Relaxed surfaces of La4VTa11O36 (P1)

Miller indices refer to the conventional cell with roughly a = 6.6 Å, b = 7.7 Å, c = 12.4 Å, alpha = 90.0°, beta = 90.0°, gamma = 90.0°. A slab's termination, or an adsorbate's site, needn't be the most stable one. Unless it was free, the lattice is the bulk crystal's, which may come from another functional.

A (001) slab (8 La, 72 O, 22 Ta and 2 V atoms), relaxed in r2SCAN with the first 52 atoms held:
104
Lattice="7.6923 0 0 -0.0337 13.153 0 0 0 28.0529" pbc="T T F"
O 3.63 4.592 10.375
O 0.254 4.696 10.411
O 3.613 11.169 10.375
O 0.237 11.273 10.411
O 1.92 0.252 10.666
La 1.94 2.86 10.673
O 1.903 6.829 10.666
La 1.923 9.436 10.673
Ta 4.1 6.398 10.941
V 0.282 6.453 10.907
V 0.265 13.03 10.907
Ta 4.083 12.975 10.941
La 5.835 3.426 11.112
La 5.818 10.003 11.112
O 5.843 5.961 11.199
O 5.826 12.537 11.199
O 7.506 1.583 11.39
O 4.069 1.71 11.425
O 7.489 8.159 11.39
O 4.053 8.287 11.425
O 0.301 6.185 12.758
O 3.587 6.241 12.843
O 0.284 12.762 12.758
O 3.57 12.818 12.843
O 7.644 3.647 12.871
O 3.98 3.708 12.924
O 7.627 10.223 12.871
O 3.963 10.285 12.924
O 1.949 1.834 13.135
O 1.932 8.41 13.135
O 5.797 1.764 13.411
O 5.781 8.341 13.411
Ta 0.038 1.601 13.532
Ta 0.021 8.177 13.532
Ta 3.856 1.677 13.574
Ta 3.839 8.254 13.574
Ta 0.037 4.895 14.366
Ta 3.846 4.956 14.408
Ta 0.02 11.472 14.366
Ta 3.829 11.533 14.408
O 5.802 4.988 14.514
O 5.786 11.564 14.514
O 1.94 5.112 14.835
O 1.923 11.688 14.835
O 7.598 0.349 15.002
O 4.045 0.4 15.049
O 7.581 6.925 15.002
O 4.028 6.976 15.049
O 0.253 2.895 15.13
O 0.236 9.471 15.13
O 3.608 2.919 15.151
O 3.591 9.495 15.151
O 3.831 9.645 6.508
O -0.003 3.093 6.626
O 3.869 5.929 6.683
O 3.901 12.396 6.742
O 7.625 5.812 6.801
O 7.648 12.451 6.787
O 5.849 1.228 6.985
O 5.776 7.924 7.012
O 1.84 7.762 7.091
O 1.974 1.153 7.166
Ta 3.998 1.06 7.352
O 3.869 3.026 7.361
Ta 3.733 7.856 7.36
Ta 0.093 1.289 7.452
Ta 7.553 7.626 7.539
Ta 3.804 10.877 7.914
Ta -0.003 4.357 8.005
Ta 3.852 4.752 8.11
O 1.939 11.235 8.314
Ta -0.029 11.385 8.29
O 1.934 4.561 8.382
O 0.085 9.408 8.365
O 5.805 4.371 8.637
O 5.68 11.019 8.555
O 3.557 9.072 8.881
O 0.229 2.51 8.986
O 4.098 6.686 8.99
O 7.469 0.092 9.095
O 4.119 0.66 9.135
O 7.366 6.868 9.192
O 4.04 4.988 16.529
O 7.53 11.546 16.517
O 7.481 4.964 16.612
O 4.083 11.555 16.607
La 5.792 0.178 16.74
La 5.817 6.762 16.735
Ta 0.096 3.007 17.006
La 1.892 6.207 17.047
Ta 3.775 9.582 17.026
La 1.966 12.789 17.049
O 5.876 2.728 17.114
O 5.689 9.312 17.116
Ta 3.88 3.158 17.48
Ta -0.007 9.744 17.472
O 0.318 1.238 17.594
O 1.843 3.624 17.573
O 0.23 7.8 17.65
O 3.557 7.824 17.624
O 2.034 10.215 17.585
O 3.655 1.222 17.68
O 4.224 3.844 19.046
O 7.338 10.419 19.043

A (001) slab (8 La, 72 O, 22 Ta and 2 V atoms), relaxed in r2SCAN with the first 22 atoms held:
104
Lattice="7.6923 0 0 -0.0337 13.153 0 0 0 28.0529" pbc="T T F"
O 4.224 3.844 6.507
O 7.338 10.419 6.51
O 3.655 1.222 7.874
O 0.23 7.8 7.904
O 3.557 7.824 7.93
O 0.318 1.238 7.96
O 1.843 3.624 7.981
O 2.034 10.215 7.968
Ta 3.88 3.158 8.074
Ta -0.007 9.744 8.082
O 5.876 2.728 8.44
O 5.689 9.312 8.438
Ta 0.096 3.007 8.548
La 1.892 6.207 8.507
Ta 3.775 9.582 8.528
La 1.966 12.789 8.505
La 5.792 0.178 8.813
La 5.817 6.762 8.819
O 7.481 4.964 8.942
O 4.083 11.555 8.947
O 4.04 4.988 9.025
O 7.53 11.546 9.037
O 0.271 2.881 10.399
O 3.687 2.948 10.366
O 0.166 9.49 10.39
O 3.624 9.479 10.398
O 0.166 0.332 10.515
O 3.801 0.358 10.47
O 0.091 6.931 10.491
O 3.765 6.955 10.487
O 1.91 4.992 10.785
O 1.95 11.55 10.81
O 5.796 5.213 10.959
O 5.778 11.763 10.985
Ta 3.859 4.877 11.079
Ta 0.009 11.374 11.084
Ta 0.004 4.938 11.181
Ta 3.862 11.52 11.173
O 5.82 1.535 11.891
Ta 3.861 1.738 11.91
Ta 0.042 1.557 12.002
Ta 3.824 8.147 12.02
O 5.76 8.139 11.961
Ta 0.014 8.24 11.982
O 1.95 1.902 12.422
O 1.936 8.491 12.446
O 7.462 3.611 12.592
O 4.187 3.698 12.593
O 4.069 10.229 12.645
O 7.409 10.205 12.627
O 0.259 6.214 12.738
O 3.548 6.168 12.717
O 3.618 12.782 12.735
O 0.307 12.689 12.764
O 4.104 1.735 13.997
O 7.513 1.53 14.094
O 4.124 8.15 14.122
O 7.518 8.189 14.128
O 5.824 5.828 14.35
O 5.858 12.505 14.382
La 5.802 9.94 14.52
V 0.292 12.94 14.512
La 5.924 3.376 14.579
Ta 4.074 6.233 14.617
V 0.325 6.331 14.578
Ta 4.107 12.97 14.595
O 1.933 0.202 14.818
O 1.94 6.774 14.849
La 1.948 2.762 14.877
O 0.404 4.648 14.889
La 1.968 9.361 14.909
O 0.287 11.186 15.109
O 3.736 4.372 15.362
O 3.654 11.285 15.384
O 4.128 0.911 16.306
O 7.416 6.701 16.323
O 7.534 0.034 16.404
O 4.065 6.6 16.546
O 0.088 2.549 16.559
O 3.707 9.047 16.603
O 0.068 9.333 17.02
O 5.736 10.989 17.034
O 5.853 4.37 17.092
O 1.914 4.475 17.237
Ta -0.009 11.349 17.212
O 1.932 11.088 17.297
Ta 3.881 4.686 17.524
Ta 3.825 10.849 17.615
Ta 0.038 4.286 17.786
Ta 7.589 7.59 17.907
Ta 0.063 1.206 18.033
Ta 3.977 1.104 18.125
Ta 3.781 7.825 18.145
O 1.991 1.147 18.188
O 1.866 7.763 18.321
O 3.883 3.041 18.428
O 5.807 7.894 18.444
O 5.859 1.223 18.477
O -0.014 12.434 18.727
O 3.919 12.432 18.693
O 7.668 5.838 18.838
O 3.874 5.944 18.892
O 3.845 9.605 19.014
O 0.089 2.964 19.055

A (001) slab with H added as an adsorbate (1 H, 8 La, 72 O, 22 Ta and 2 V atoms, net moment 1 μB), relaxed in r2SCAN with the first 22 atoms held:
105
Lattice="7.6923 0 0 -0.0337 13.153 0 0 0 28.0529" pbc="T T F"
O 4.224 3.844 6.507
O 7.338 10.419 6.51
O 3.655 1.222 7.874
O 0.23 7.8 7.904
O 3.557 7.824 7.93
O 0.318 1.238 7.96
O 1.843 3.624 7.981
O 2.034 10.215 7.968
Ta 3.88 3.158 8.074
Ta -0.007 9.744 8.082
O 5.876 2.728 8.44
O 5.689 9.312 8.438
Ta 0.096 3.007 8.548
La 1.892 6.207 8.507
Ta 3.775 9.582 8.528
La 1.966 12.789 8.505
La 5.792 0.178 8.813
La 5.817 6.762 8.819
O 7.481 4.964 8.942
O 4.083 11.555 8.947
O 4.04 4.988 9.025
O 7.53 11.546 9.037
O 0.245 2.902 10.416
O 3.672 2.95 10.365
O 0.152 9.501 10.408
O 3.616 9.48 10.401
O 0.044 0.334 10.485
O 3.86 0.353 10.475
O 0.031 6.904 10.526
O 3.861 6.949 10.482
O 1.916 5.043 10.772
O 1.943 11.604 10.763
O 5.81 5.118 11.024
Ta 3.857 4.871 11.078
Ta 0.015 11.438 11.118
O 5.756 11.639 11.05
Ta 0.02 4.902 11.213
Ta 3.84 11.523 11.175
Ta 3.842 1.735 11.911
O 5.79 1.669 11.945
Ta 0.023 8.262 11.949
Ta 0.014 1.499 12.045
Ta 3.844 8.137 12.014
O 5.762 8.278 11.99
O 1.93 1.856 12.372
O 1.941 8.407 12.375
O 4.073 3.701 12.616
O 7.62 3.637 12.696
O 3.569 6.181 12.712
O 3.891 10.236 12.682
O 7.607 10.234 12.682
O 0.2 12.739 12.727
O 3.607 12.789 12.739
O 0.289 6.173 12.808
O 4.023 1.74 14.021
O 7.474 1.55 14.078
O 4.119 8.171 14.117
O 7.509 8.218 14.063
O 5.804 5.884 14.362
La 5.819 10.014 14.422
O 5.782 12.523 14.447
La 5.86 3.378 14.509
Ta 4.054 6.269 14.631
V 0.29 6.426 14.593
La 1.966 9.503 14.638
Ta 4.005 12.988 14.627
La 1.832 2.797 14.734
V 0.183 12.91 14.674
O 1.873 0.152 14.857
O 1.918 6.797 14.855
O 0.234 4.806 15.234
O 3.676 4.398 15.322
O 0.179 10.98 15.343
O 3.585 11.268 15.414
O 4.072 0.898 16.34
O 7.454 7.256 16.35
O 7.411 13.08 16.54
O 0.131 2.431 16.551
O 4.136 6.568 16.576
O 3.431 8.925 16.598
O 5.661 10.794 16.927
O 5.796 4.273 17.02
O 1.898 4.411 17.223
O 1.834 10.918 17.37
Ta 7.633 11.198 17.429
Ta 3.824 4.598 17.479
Ta 3.799 10.753 17.537
Ta -0.007 4.149 17.641
Ta 0.03 1.103 18.1
Ta 7.622 7.564 18.111
Ta 3.659 7.756 18.122
Ta 3.934 1.04 18.161
O 7.429 9.443 18.252
O 1.948 1.06 18.359
O 3.851 2.982 18.416
O 1.817 7.636 18.478
O 5.797 1.136 18.558
O 3.876 12.31 18.605
O 7.556 5.724 18.734
O 3.758 5.835 18.87
O 5.672 7.481 18.853
O 3.963 9.48 18.946
O 7.628 12.397 18.861
O -0.005 2.924 19.004
H 5.596 6.592 19.233

A (001) slab with H added as an adsorbate (1 H, 8 La, 72 O, 22 Ta and 2 V atoms, net moment 1 μB), relaxed in r2SCAN with the first 30 atoms held:
105
Lattice="7.6923 0 0 -0.0337 13.153 0 0 0 28.0529" pbc="T T F"
O 3.831 9.645 6.507
O -0.003 3.093 6.625
O 3.869 5.929 6.683
O 3.901 12.396 6.741
O 7.625 5.812 6.8
O 7.648 12.451 6.786
O 5.849 1.228 6.984
O 5.776 7.924 7.012
O 1.84 7.762 7.09
O 1.974 1.153 7.165
Ta 3.998 1.06 7.351
O 3.869 3.026 7.36
Ta 3.733 7.856 7.359
Ta 0.093 1.289 7.452
Ta 7.553 7.626 7.538
Ta 3.804 10.877 7.913
Ta -0.003 4.357 8.004
Ta 3.852 4.752 8.109
O 1.939 11.235 8.313
Ta -0.029 11.385 8.29
O 1.934 4.561 8.381
O 0.085 9.408 8.364
O 5.805 4.371 8.636
O 5.68 11.019 8.554
O 3.557 9.072 8.88
O 0.229 2.51 8.986
O 4.098 6.686 8.989
O 7.469 0.092 9.094
O 4.119 0.66 9.134
O 7.366 6.868 9.191
O 3.671 4.493 10.304
O 3.602 11.253 10.311
O 0.208 11.176 10.369
O 0.275 4.736 10.468
La 1.877 9.475 10.573
O 1.878 6.846 10.688
O 1.891 0.306 10.759
La 1.862 2.848 10.767
Ta 4.046 6.349 10.934
V 0.253 6.434 10.943
Ta 4.011 13.003 10.938
La 5.855 3.473 11.047
La 5.765 10.083 10.984
V 0.198 13.028 10.959
O 5.794 5.952 11.213
O 5.786 12.595 11.157
O 7.441 8.267 11.432
O 4.09 8.263 11.457
O 7.436 1.66 11.56
O 4.07 1.799 11.554
O 3.546 6.249 12.842
O 0.235 6.262 12.765
O 7.314 10.294 12.919
O 0.175 12.826 12.884
O 3.607 12.893 12.863
O 4.151 3.741 13.04
O 7.449 3.697 12.97
O 4.08 10.301 12.961
O 1.896 8.598 13.11
O 1.915 2.014 13.239
Ta 3.781 8.256 13.513
Ta 7.669 8.369 13.539
Ta 0.007 1.593 13.558
Ta 3.823 1.804 13.646
O 5.717 8.151 13.759
O 5.772 1.605 13.9
Ta 7.668 5.019 14.359
Ta 3.813 11.601 14.385
Ta 3.833 4.977 14.515
Ta 7.642 11.469 14.469
O 5.767 5.356 14.55
O 5.725 11.91 14.575
O 1.886 5.017 14.741
O 1.901 11.593 14.729
O 0.174 7.031 15.013
O 0.195 0.414 15.12
O 3.644 0.476 15.108
O 3.618 7.05 15.06
O 0.091 9.579 15.144
O 0.165 3.001 15.223
O 3.621 9.577 15.19
O 3.707 3.058 15.31
La 5.758 0.416 16.476
La 5.82 7.095 16.468
O 4.049 5.154 16.578
O 7.428 5.156 16.595
O 4.051 11.726 16.589
O 7.441 11.651 16.583
La 1.844 6.503 16.86
La 1.888 12.982 16.88
Ta 0.084 3.227 17.06
Ta 3.731 9.779 17.051
O 5.652 9.545 17.237
O 5.816 3.007 17.299
Ta 3.87 3.307 17.434
O 0.236 1.44 17.609
O 3.597 1.464 17.624
O 1.859 3.805 17.593
O 0.153 7.982 17.644
O 3.546 8.002 17.605
Ta 7.63 9.922 17.642
O 1.97 10.39 17.59
O 4.085 3.974 19.223
O 7.374 10.479 19.265
H 3.457 3.905 19.942

A (001) slab with H added as an adsorbate (1 H, 8 La, 72 O, 22 Ta and 2 V atoms, net moment 1 μB), relaxed in r2SCAN with the first 22 atoms held:
105
Lattice="7.6923 0 0 -0.0337 13.153 0 0 0 28.0529" pbc="T T F"
O 4.224 3.844 6.507
O 7.338 10.419 6.51
O 3.655 1.222 7.874
O 0.23 7.8 7.904
O 3.557 7.824 7.93
O 0.318 1.238 7.96
O 1.843 3.624 7.981
O 2.034 10.215 7.968
Ta 3.88 3.158 8.074
Ta -0.007 9.744 8.082
O 5.876 2.728 8.44
O 5.689 9.312 8.438
Ta 0.096 3.007 8.548
La 1.892 6.207 8.507
Ta 3.775 9.582 8.528
La 1.966 12.789 8.505
La 5.792 0.178 8.813
La 5.817 6.762 8.819
O 7.481 4.964 8.942
O 4.083 11.555 8.947
O 4.04 4.988 9.025
O 7.53 11.546 9.037
O 0.244 2.906 10.416
O 3.689 2.951 10.361
O 0.158 9.505 10.413
O 3.614 9.477 10.398
O 0.052 0.335 10.482
O 3.862 0.355 10.464
O 0.05 6.905 10.527
O 3.855 6.947 10.479
O 1.919 5.035 10.768
O 1.947 11.606 10.772
O 5.812 5.109 11.038
O 5.761 11.668 11.028
Ta 3.857 4.877 11.076
Ta 0.015 11.435 11.123
Ta 0.027 4.917 11.214
Ta 3.849 11.512 11.167
Ta 3.855 1.724 11.895
O 5.802 1.69 11.938
Ta 0.026 1.496 12.036
Ta 3.851 8.141 12.015
O 5.767 8.239 11.971
Ta 0.025 8.266 11.96
O 1.944 1.841 12.345
O 1.946 8.429 12.388
O 4.041 3.7 12.618
O 7.669 3.641 12.702
O 3.561 6.186 12.708
O 3.938 10.232 12.667
O 7.564 10.238 12.685
O 0.216 12.746 12.727
O 3.624 12.785 12.723
O 0.272 6.181 12.815
O 4.042 1.731 14.013
O 7.483 1.561 14.077
O 4.121 8.179 14.116
O 7.518 8.229 14.062
La 5.853 3.403 14.448
O 5.807 5.894 14.353
O 5.812 12.514 14.432
La 5.826 10.013 14.495
La 1.868 2.859 14.632
Ta 4.052 6.273 14.629
V 0.272 6.438 14.617
Ta 4.032 12.965 14.602
La 1.993 9.477 14.672
V 0.21 12.944 14.673
O 1.908 6.787 14.842
O 1.901 0.164 14.853
O 3.699 4.402 15.288
O 0.223 4.796 15.289
O 0.22 10.989 15.385
O 3.626 11.253 15.37
O 4.134 0.848 16.347
O 7.411 7.242 16.305
O 7.438 0.008 16.525
O 0.411 2.416 16.568
O 4.063 6.577 16.556
O 3.472 9 16.63
O 5.828 4.183 16.99
O 5.698 10.848 17.002
O 1.955 4.566 17.225
Ta -0.024 11.245 17.427
O 1.932 11.222 17.403
Ta 3.873 4.644 17.476
Ta 0.068 4.239 17.574
Ta 3.806 10.766 17.597
Ta 4.089 1.058 18.149
Ta 0.039 1.187 18.072
Ta 7.502 7.583 18.088
Ta 3.685 7.758 18.164
O 0.022 9.518 18.167
O 3.724 2.933 18.328
O 1.828 7.588 18.45
O 5.68 7.75 18.519
O 5.892 1.288 18.562
O 2.024 0.86 18.663
O 7.562 5.732 18.694
O 4.008 12.383 18.687
O 0.14 2.971 18.944
O 3.885 5.831 18.877
O 7.646 12.492 18.859
O 3.813 9.548 19.014
H 1.936 13.095 18.982

A (001) slab with H added as an adsorbate (1 H, 8 La, 72 O, 22 Ta and 2 V atoms, net moment 1 μB), relaxed in r2SCAN with the first 22 atoms held:
105
Lattice="7.6923 0 0 -0.0337 13.153 0 0 0 28.0529" pbc="T T F"
O 4.224 3.844 6.507
O 7.338 10.419 6.51
O 3.655 1.222 7.874
O 0.23 7.8 7.904
O 3.557 7.824 7.93
O 0.318 1.238 7.96
O 1.843 3.624 7.981
O 2.034 10.215 7.968
Ta 3.88 3.158 8.074
Ta -0.007 9.744 8.082
O 5.876 2.728 8.44
O 5.689 9.312 8.438
Ta 0.096 3.007 8.548
La 1.892 6.207 8.507
Ta 3.775 9.582 8.528
La 1.966 12.789 8.505
La 5.792 0.178 8.813
La 5.817 6.762 8.819
O 7.481 4.964 8.942
O 4.083 11.555 8.947
O 4.04 4.988 9.025
O 7.53 11.546 9.037
O 0.24 2.906 10.416
O 3.676 2.95 10.354
O 0.166 9.5 10.399
O 3.625 9.478 10.401
O 0.11 0.332 10.473
O 3.816 0.35 10.466
O 0.079 6.902 10.532
O 3.816 6.946 10.476
O 1.915 5.013 10.778
O 1.949 11.571 10.784
O 5.815 5.155 11.008
O 5.761 11.712 11.004
Ta 3.86 4.874 11.071
Ta 0.012 11.436 11.11
Ta 0.021 4.905 11.208
Ta 3.85 11.518 11.174
O 5.805 1.623 11.885
Ta 3.855 1.73 11.89
Ta 0.028 8.278 11.943
Ta 0.03 1.498 12.025
Ta 3.843 8.139 12.012
O 5.765 8.191 11.952
O 1.944 1.873 12.368
O 1.941 8.455 12.408
O 4.13 3.698 12.594
O 7.609 3.638 12.697
O 3.548 6.17 12.702
O 3.981 10.232 12.673
O 7.487 10.234 12.656
O 0.23 12.731 12.714
O 3.624 12.778 12.742
O 0.304 6.159 12.824
O 4.045 1.737 13.985
O 7.509 8.225 14.048
O 7.483 1.532 14.052
O 4.118 8.154 14.1
O 5.817 5.896 14.36
O 5.808 12.507 14.445
La 5.871 3.368 14.513
La 5.806 9.984 14.482
Ta 4.053 6.239 14.609
V 0.281 6.45 14.584
V 0.212 12.907 14.635
Ta 4.037 12.992 14.62
La 1.859 2.799 14.715
O 1.918 6.801 14.846
La 1.996 9.425 14.768
O 1.899 0.165 14.859
O 3.689 4.376 15.282
O 0.218 4.846 15.32
O 0.195 10.977 15.336
O 3.621 11.295 15.461
O 4.169 0.972 16.295
O 7.506 7.405 16.333
O 0.098 2.44 16.488
O 4.066 6.532 16.548
O 7.453 13.081 16.521
O 3.68 8.956 16.581
O 5.794 4.292 16.99
O 5.753 10.791 17.071
O 1.937 4.336 17.189
O 1.811 10.721 17.334
Ta -0.026 11.279 17.4
Ta -0.001 4.177 17.546
Ta 3.83 4.619 17.493
Ta 3.795 10.744 17.579
Ta 3.999 1.094 18.116
Ta 0.084 1.165 18.064
Ta 7.626 7.545 18.126
Ta 3.809 7.743 18.129
O 1.992 1.152 18.22
O 1.845 7.767 18.36
O 5.846 1.113 18.54
O 3.92 3.007 18.459
O 5.716 7.698 18.53
O 3.816 12.364 18.556
O 7.646 5.744 18.662
O 7.463 9.585 18.671
O 0.063 12.462 18.838
O 0.006 2.962 18.938
O 3.744 5.859 18.87
O 3.898 9.541 19.002
H 6.555 9.619 19.012

A (001) slab with H added as an adsorbate (1 H, 8 La, 72 O, 22 Ta and 2 V atoms, net moment 1 μB), relaxed in r2SCAN with the first 22 atoms held:
105
Lattice="7.6923 0 0 -0.0337 13.153 0 0 0 28.0529" pbc="T T F"
O 4.224 3.844 6.507
O 7.338 10.419 6.51
O 3.655 1.222 7.874
O 0.23 7.8 7.904
O 3.557 7.824 7.93
O 0.318 1.238 7.96
O 1.843 3.624 7.981
O 2.034 10.215 7.968
Ta 3.88 3.158 8.074
Ta -0.007 9.744 8.082
O 5.876 2.728 8.44
O 5.689 9.312 8.438
Ta 0.096 3.007 8.548
La 1.892 6.207 8.507
Ta 3.775 9.582 8.528
La 1.966 12.789 8.505
La 5.792 0.178 8.813
La 5.817 6.762 8.819
O 7.481 4.964 8.942
O 4.083 11.555 8.947
O 4.04 4.988 9.025
O 7.53 11.546 9.037
O 0.274 2.899 10.398
O 3.682 2.958 10.358
O 0.153 9.483 10.41
O 3.622 9.47 10.401
O 0.134 0.328 10.462
O 3.797 0.35 10.459
O 0.062 6.931 10.52
O 3.832 6.963 10.509
O 1.918 5.037 10.77
O 1.945 11.545 10.799
O 5.808 5.166 10.993
O 5.767 11.731 10.982
Ta 3.859 4.886 11.082
Ta 0.005 11.431 11.118
Ta 0.015 4.909 11.173
Ta 3.853 11.513 11.173
O 5.812 1.616 11.851
Ta 3.859 1.723 11.887
Ta 0.038 1.509 12.005
Ta 0.025 8.285 11.954
O 5.777 8.145 12.068
Ta 3.832 8.158 12.055
O 1.951 1.876 12.359
O 1.92 8.453 12.475
O 7.569 3.636 12.623
O 4.119 3.698 12.596
O 4.05 10.221 12.644
O 3.568 6.183 12.736
O 7.447 10.199 12.667
O 0.216 12.735 12.699
O 3.641 12.769 12.734
O 0.302 6.163 12.788
O 7.5 1.571 14.037
O 4.078 1.724 13.986
O 4.085 8.182 14.162
O 7.493 8.137 14.287
O 5.84 5.888 14.365
La 5.876 3.37 14.46
V 0.29 6.395 14.542
La 5.786 9.999 14.534
O 5.825 12.53 14.454
Ta 4.079 6.255 14.647
V 0.239 12.946 14.6
Ta 4.042 12.97 14.625
La 1.897 2.787 14.718
O 1.926 0.19 14.816
O 1.915 6.738 14.868
La 1.956 9.381 14.991
O 0.286 4.637 15.138
O 0.24 11.078 15.25
O 3.714 4.404 15.292
O 3.658 11.253 15.41
O 4.094 0.898 16.345
O 7.54 -0.001 16.486
O 7.506 6.552 16.497
O 0.213 2.529 16.596
O 4.092 6.605 16.584
O 3.644 9.006 16.699
O 5.811 4.303 16.932
O 5.741 10.9 17.086
O 1.993 4.548 17.195
O 0.126 9.244 17.197
Ta 0.054 4.49 17.314
Ta -0.005 11.262 17.283
O 1.951 11.068 17.374
Ta 3.906 4.671 17.503
Ta 3.837 10.809 17.69
Ta 0.067 1.163 18.051
Ta 7.626 7.51 18.083
Ta 3.969 1.098 18.163
Ta 3.802 7.782 18.228
O 1.99 1.133 18.364
O 3.897 3.037 18.426
O 5.878 1.247 18.543
O 1.902 7.679 18.526
O 5.835 7.838 18.573
O 3.964 12.418 18.724
O 7.644 5.677 18.818
O -0.022 12.414 18.774
O 0.084 3.119 18.899
O 3.95 5.888 18.912
O 3.883 9.573 19.093
H 7.471 3.452 19.748

A (001) slab with H added as an adsorbate (1 H, 8 La, 72 O, 22 Ta and 2 V atoms, net moment 1 μB), relaxed in r2SCAN with the first 30 atoms held:
105
Lattice="7.6923 0 0 -0.0337 13.153 0 0 0 28.0529" pbc="T T F"
O 3.831 9.645 6.507
O -0.003 3.093 6.625
O 3.869 5.929 6.683
O 3.901 12.396 6.741
O 7.625 5.812 6.8
O 7.648 12.451 6.786
O 5.849 1.228 6.984
O 5.776 7.924 7.012
O 1.84 7.762 7.09
O 1.974 1.153 7.165
Ta 3.998 1.06 7.351
O 3.869 3.026 7.36
Ta 3.733 7.856 7.359
Ta 0.093 1.289 7.452
Ta 7.553 7.626 7.538
Ta 3.804 10.877 7.913
Ta -0.003 4.357 8.004
Ta 3.852 4.752 8.109
O 1.939 11.235 8.313
Ta -0.029 11.385 8.29
O 1.934 4.561 8.381
O 0.085 9.408 8.364
O 5.805 4.371 8.636
O 5.68 11.019 8.554
O 3.557 9.072 8.88
O 0.229 2.51 8.986
O 4.098 6.686 8.989
O 7.469 0.092 9.094
O 4.119 0.66 9.134
O 7.366 6.868 9.191
O 3.671 4.493 10.303
O 3.602 11.252 10.312
O 0.208 11.176 10.369
O 0.274 4.737 10.466
La 1.878 9.475 10.574
O 1.878 6.846 10.689
O 1.891 0.304 10.759
La 1.861 2.85 10.768
Ta 4.047 6.348 10.934
V 0.253 6.435 10.942
Ta 4.012 13.003 10.938
La 5.856 3.472 11.045
La 5.765 10.083 10.985
V 0.199 13.027 10.958
O 5.795 5.95 11.214
O 5.786 12.595 11.157
O 7.44 8.266 11.433
O 4.09 8.262 11.458
O 7.437 1.658 11.558
O 4.07 1.798 11.552
O 3.547 6.247 12.843
O 0.234 6.261 12.765
O 7.314 10.293 12.92
O 0.175 12.825 12.883
O 3.607 12.893 12.864
O 4.144 3.741 13.038
O 7.455 3.698 12.962
O 4.079 10.3 12.962
O 1.896 8.595 13.111
O 1.915 2.014 13.241
Ta 3.781 8.253 13.515
Ta 7.669 8.368 13.539
Ta 0.008 1.592 13.555
Ta 3.825 1.803 13.645
O 5.717 8.149 13.761
O 5.772 1.602 13.891
Ta 7.669 5.019 14.356
Ta 3.812 11.599 14.385
Ta 3.834 4.974 14.517
Ta 7.64 11.469 14.468
O 5.767 5.35 14.554
O 5.725 11.91 14.573
O 1.886 5.009 14.745
O 1.9 11.593 14.729
O 0.174 7.028 15.013
O 0.194 0.415 15.119
O 3.642 0.477 15.11
O 3.618 7.045 15.062
O 0.091 9.579 15.144
O 0.146 3.001 15.215
O 3.617 9.574 15.19
O 3.727 3.053 15.312
La 5.755 0.425 16.472
La 5.818 7.092 16.47
O 4.046 5.15 16.586
O 7.429 5.158 16.604
O 4.05 11.724 16.587
O 7.441 11.652 16.582
La 1.839 6.503 16.864
La 1.887 12.978 16.879
Ta 0.054 3.222 17.053
Ta 3.729 9.778 17.051
O 5.651 9.545 17.235
O 5.817 2.979 17.292
Ta 3.818 3.312 17.438
O 0.259 1.442 17.612
O 3.611 1.463 17.636
O 1.857 3.807 17.574
O 0.149 7.983 17.645
O 3.546 8.001 17.605
Ta 7.628 9.923 17.641
O 1.968 10.39 17.591
O 4.089 3.985 19.215
O 7.371 10.482 19.263
H 4.577 3.59 19.938

A (001) slab (8 La, 72 O, 22 Ta and 2 V atoms), relaxed in r2SCAN with the first 30 atoms held:
104
Lattice="7.6923 0 0 -0.0337 13.153 0 0 0 28.0529" pbc="T T F"
O 3.831 9.645 6.507
O -0.003 3.093 6.625
O 3.869 5.929 6.683
O 3.901 12.396 6.741
O 7.625 5.812 6.8
O 7.648 12.451 6.786
O 5.849 1.228 6.984
O 5.776 7.924 7.012
O 1.84 7.762 7.09
O 1.974 1.153 7.165
Ta 3.998 1.06 7.351
O 3.869 3.026 7.36
Ta 3.733 7.856 7.359
Ta 0.093 1.289 7.452
Ta 7.553 7.626 7.538
Ta 3.804 10.877 7.913
Ta -0.003 4.357 8.004
Ta 3.852 4.752 8.109
O 1.939 11.235 8.313
Ta -0.029 11.385 8.29
O 1.934 4.561 8.381
O 0.085 9.408 8.364
O 5.805 4.371 8.636
O 5.68 11.019 8.554
O 3.557 9.072 8.88
O 0.229 2.51 8.986
O 4.098 6.686 8.989
O 7.469 0.092 9.094
O 4.119 0.66 9.134
O 7.366 6.868 9.191
O 3.675 4.474 10.278
O 3.607 11.234 10.283
O 0.266 4.721 10.422
O 0.236 11.225 10.419
La 1.923 9.423 10.615
O 1.877 0.263 10.707
O 1.886 6.82 10.669
La 1.873 2.868 10.759
Ta 4.051 6.322 10.933
V 0.259 6.411 10.931
Ta 4.052 12.975 10.933
La 5.845 3.446 11.032
La 5.753 10.026 11.014
V 0.235 12.985 10.98
O 5.8 5.926 11.205
O 5.807 12.539 11.158
O 4.083 8.235 11.435
O 7.46 8.24 11.414
O 7.438 1.567 11.453
O 4.054 1.762 11.489
O 0.246 6.216 12.736
O 3.539 6.217 12.824
O 0.246 12.736 12.757
O 3.584 12.827 12.814
O 7.501 3.631 12.896
O 4.146 3.715 12.943
O 4.085 10.248 12.931
O 7.336 10.239 12.917
O 1.911 1.935 13.134
O 1.904 8.547 13.09
Ta 0.01 1.562 13.52
Ta 3.789 8.188 13.524
Ta -0.012 8.299 13.532
Ta 3.821 1.777 13.609
O 5.782 1.555 13.721
O 5.726 8.107 13.695
Ta 7.677 4.954 14.339
Ta 3.83 11.551 14.364
Ta 3.844 4.881 14.493
O 5.773 5.283 14.487
Ta 7.651 11.387 14.487
O 5.745 11.866 14.514
O 1.894 4.969 14.695
O 1.906 11.545 14.685
O 0.191 0.354 15.02
O 0.167 6.962 14.989
O 3.684 0.413 15.058
O 0.169 2.925 15.142
O 3.65 6.973 15.056
O 0.101 9.507 15.141
O 3.695 2.973 15.172
O 3.617 9.512 15.158
La 5.719 0.377 16.534
O 7.438 5.063 16.508
La 5.815 6.967 16.505
O 4.067 11.642 16.535
O 7.455 11.576 16.544
O 4.06 5.033 16.551
La 1.859 6.37 16.879
La 1.947 12.946 16.879
Ta 0.069 3.119 17.011
Ta 3.742 9.69 17.026
O 5.847 2.882 17.206
O 5.665 9.452 17.192
O 0.265 1.332 17.53
O 3.658 1.324 17.648
Ta 3.858 3.263 17.606
O 1.823 3.738 17.552
O 0.165 7.887 17.622
O 3.556 7.914 17.568
Ta 7.649 9.829 17.606
O 1.987 10.308 17.56
O 4.123 3.843 19.216
O 7.374 10.396 19.218
